Relaxed structures: TiAl3

The amount of Nb in TiAl3 was varied, by putting it in place of one Al atom (site 3 of 5) in cells of 32 and 16 atoms. In each cell the atoms and the lattice relaxed.

TiAl3 (I4/mmm), relaxed in TM (VASP):
{"group": "I4/mmm", "cell": {"a": 3.84, "c": 33.498}, "sites": [["Al", "4c", 0, 0.5, 0], ["Al", "4d", 0, 0.5, 0.25], ["Al", "4e", 0, 0, 0.1874], ["Al", "4e", 0, 0, 0.4377], ["Al", "8g", 0, 0.5, 0.1237], ["Ti", "4e", 0, 0, 0.0585], ["Ti", "4e", 0, 0, 0.3135]]}

Nb substituting for Al (site 3 of 5) in TiAl3 (I4/mmm), 4.17% Nb, relaxed in r2SCAN (VASP):
32
Lattice="3.8843 3.8843 0 3.8843 -3.8843 0 1.9422 1.9422 -16.6307" pbc="T T T"
Al 5.827 0 -16.628
Al 3.884 1.942 -16.628
Al 7.769 1.942 -16.628
Al 5.826 3.884 -16.628
Ti 1.942 1.942 -14.672
Ti 5.826 1.942 -14.658
Al 3.884 0 -14.553
Al 3.884 3.884 -14.553
Al 5.827 0.013 -12.514
Al 3.898 1.942 -12.514
Al 7.755 1.942 -12.514
Al 5.826 3.871 -12.514
Ti 3.884 0 -10.428
Nb 1.942 1.942 -10.429
Al 5.826 1.942 -10.396
Ti 3.884 3.884 -10.427
Al 5.826 0.014 -8.315
Al 3.898 1.942 -8.315
Al 7.755 1.942 -8.315
Al 5.827 3.871 -8.315
Al 3.884 0 -6.224
Ti 1.942 1.942 -6.226
Ti 5.826 1.942 -6.235
Al 3.884 3.884 -6.224
Al 3.887 -1.942 -4.118
Al 1.942 0.002 -4.118
Al 5.827 -0.002 -4.118
Al 3.882 1.942 -4.118
Al 1.942 1.942 -2.072
Al 5.826 1.942 -2.077
Ti 3.884 0 -1.938
Ti 3.884 3.884 -1.938

Nb substituting for Al (site 3 of 5) in TiAl3 (I4/mmm), 4.17% Nb, relaxed in PBEsol (VASP):
32
Lattice="3.876 3.876 0 3.8761 -3.8761 0 1.938 1.938 -16.6103" pbc="T T T"
Al 5.814 0.001 -16.605
Al 3.877 1.938 -16.605
Al 7.751 1.938 -16.605
Al 5.814 3.875 -16.605
Ti 1.938 1.938 -14.656
Ti 5.814 1.938 -14.636
Al 3.876 0 -14.533
Al 3.876 3.876 -14.533
Al 5.814 0.01 -12.492
Al 3.887 1.938 -12.492
Al 7.741 1.938 -12.492
Al 5.814 3.865 -12.492
Ti 3.876 0 -10.415
Nb 1.938 1.938 -10.419
Al 5.814 1.938 -10.384
Ti 3.876 3.876 -10.414
Al 5.814 0.01 -8.312
Al 3.886 1.938 -8.312
Al 7.742 1.938 -8.312
Al 5.814 3.866 -8.312
Al 3.876 0 -6.221
Ti 1.938 1.938 -6.22
Ti 5.814 1.938 -6.233
Al 3.876 3.876 -6.221
Al 3.879 -1.938 -4.115
Al 1.938 0.002 -4.115
Al 5.814 -0.003 -4.115
Al 3.873 1.938 -4.115
Al 1.938 1.938 -2.065
Al 5.814 1.938 -2.071
Ti 3.876 0 -1.934
Ti 3.876 3.876 -1.933

Nb substituting for Al (site 3 of 5) in TiAl3 (I4/mmm), 4.17% Nb, relaxed in TM (VASP):
32
Lattice="3.8732 3.8732 0 3.872 -3.872 0 1.9366 1.9366 -16.5757" pbc="T T T"
Al 5.809 0.001 -16.57
Al 3.873 1.937 -16.57
Al 7.745 1.937 -16.57
Al 5.809 3.873 -16.57
Ti 1.937 1.937 -14.617
Ti 5.809 1.937 -14.603
Al 3.873 0.001 -14.505
Al 3.873 3.873 -14.505
Al 5.809 0.014 -12.472
Al 3.886 1.937 -12.472
Al 7.732 1.937 -12.472
Al 5.809 3.86 -12.472
Ti 3.873 0.001 -10.394
Nb 1.937 1.937 -10.4
Al 5.809 1.937 -10.364
Ti 3.873 3.873 -10.393
Al 5.809 0.013 -8.292
Al 3.885 1.937 -8.292
Al 7.734 1.938 -8.292
Al 5.81 3.862 -8.292
Al 3.873 0.001 -6.205
Ti 1.937 1.937 -6.206
Ti 5.809 1.937 -6.216
Al 3.873 3.873 -6.206
Al 3.875 -1.936 -4.105
Al 1.936 0.003 -4.105
Al 5.809 -0.001 -4.105
Al 3.871 1.937 -4.105
Al 1.937 1.937 -2.062
Al 5.809 1.937 -2.068
Ti 3.873 0.001 -1.932
Ti 3.873 3.873 -1.932

Nb substituting for Al (site 3 of 5) in TiAl3 (I4/mmm), 8.33% Nb, relaxed in r2SCAN (VASP):
16
Lattice="0 -3.9019 0 -3.9019 0 0 1.951 -1.951 -16.5248" pbc="T T T"
Al -1.951 -3.902 -16.515
Al 0 -1.951 -16.515
Ti -1.951 -1.951 -14.549
Al 0 -3.902 -14.445
Al -1.951 -3.902 -12.426
Al 0 -1.951 -12.426
Ti 0 -3.902 -10.36
Nb -1.951 -1.951 -10.334
Al -1.951 -3.902 -8.262
Al 0 -1.951 -8.262
Al 0 -3.902 -6.204
Ti -1.951 -1.951 -6.225
Al -1.951 -3.902 -4.107
Al 0 -1.951 -4.107
Al -1.951 -1.951 -2.058
Ti 0 -3.902 -1.928

Nb substituting for Al (site 3 of 5) in TiAl3 (I4/mmm), 8.33% Nb, relaxed in PBEsol (VASP):
16
Lattice="0 -3.8922 0 -3.8922 0 0 1.9461 -1.9461 -16.4902" pbc="T T T"
Al -1.946 -3.892 -16.476
Al 0 -1.946 -16.476
Ti -1.946 -1.946 -14.518
Al 0 -3.892 -14.407
Al -1.946 -3.892 -12.386
Al 0 -1.946 -12.386
Ti 0 -3.892 -10.339
Nb -1.946 -1.946 -10.312
Al -1.946 -3.892 -8.259
Al 0 -1.946 -8.259
Al 0 -3.892 -6.201
Ti -1.946 -1.946 -6.218
Al -1.946 -3.892 -4.102
Al 0 -1.946 -4.102
Al -1.946 -1.946 -2.053
Ti 0 -3.892 -1.919

Nb substituting for Al (site 3 of 5) in TiAl3 (I4/mmm), 8.33% Nb, relaxed in TM (VASP):
16
Lattice="0 -3.8914 0 -3.8914 0 0 1.9457 -1.9457 -16.4662" pbc="T T T"
Al -1.946 -3.891 -16.457
Al 0 -1.946 -16.457
Ti -1.946 -1.946 -14.499
Al 0 -3.891 -14.395
Al -1.946 -3.891 -12.381
Al 0 -1.946 -12.381
Ti 0 -3.891 -10.324
Nb -1.946 -1.946 -10.299
Al -1.946 -3.891 -8.234
Al 0 -1.946 -8.234
Al 0 -3.891 -6.182
Ti -1.946 -1.946 -6.197
Al -1.946 -3.891 -4.091
Al 0 -1.946 -4.091
Al -1.946 -1.946 -2.051
Ti 0 -3.891 -1.922
